Relaxed crystal structures

Cs3K2Au5 (R-3m), relaxed in r2SCAN:
{"group": "R-3m", "cell": {"a": 5.855, "c": 36.304}, "sites": [["Cs", "3a", 0, 0, 0], ["Cs", "6c", 0, 0, 0.1995], ["K", "6c", 0, 0, 0.399], ["Au", "6c", 0, 0, 0.0967], ["Au", "6c", 0, 0, 0.2984], ["Au", "3b", 0, 0, 0.5]]}

K4Au3I (R-3m), relaxed in r2SCAN:
{"group": "R-3m", "cell": {"a": 5.633, "c": 28.765}, "sites": [["I", "3a", 0, 0, 0], ["K", "6c", 0, 0, 0.1271], ["K", "6c", 0, 0, 0.3814], ["Au", "6c", 0, 0, 0.2422], ["Au", "3b", 0, 0, 0.5]]}

Rb3K2Au4Cl (R-3m), relaxed in r2SCAN:
{"group": "R-3m", "cell": {"a": 5.621, "c": 35.363}, "sites": [["Rb", "3a", 0, 0, 0], ["Rb", "6c", 0, 0, 0.1965], ["K", "6c", 0, 0, 0.4022], ["Au", "6c", 0, 0, 0.0948], ["Au", "6c", 0, 0, 0.295], ["Cl", "3b", 0, 0, 0.5]]}

K5Au4Cl (R-3m), relaxed in r2SCAN:
{"group": "R-3m", "cell": {"a": 5.517, "c": 33.969}, "sites": [["K", "3a", 0, 0, 0], ["K", "6c", 0, 0, 0.1969], ["K", "6c", 0, 0, 0.4022], ["Au", "6c", 0, 0, 0.0958], ["Au", "6c", 0, 0, 0.297], ["Cl", "3b", 0, 0, 0.5]]}
